Relaxed surfaces of RuY2Mg2 (I4/mmm)

Miller indices refer to the conventional cell with roughly a = 3.4 Å, c = 20.1 Å. A slab's termination, or an adsorbate's site, needn't be the most stable one. Unless it was free, the lattice is the bulk crystal's, which may come from another functional.

A (001) slab (4 Mg, 2 Ru and 4 Y atoms), relaxed in r2SCAN+rVV10 with the first 5 atoms held:
10
Lattice="3.4213 0 0 0 3.4213 0 0 0 33.0103" pbc="T T F"
Mg 1.711 1.711 13.393
Mg 0 0 15.27
Y 1.711 1.711 17.74
Ru 0 0 19.377
Y 1.711 1.711 21.013
Y 0 0 7.669
Ru 1.711 1.711 9.234
Y 0 0 10.932
Mg 0 0 23.479
Mg 1.711 1.711 25.351
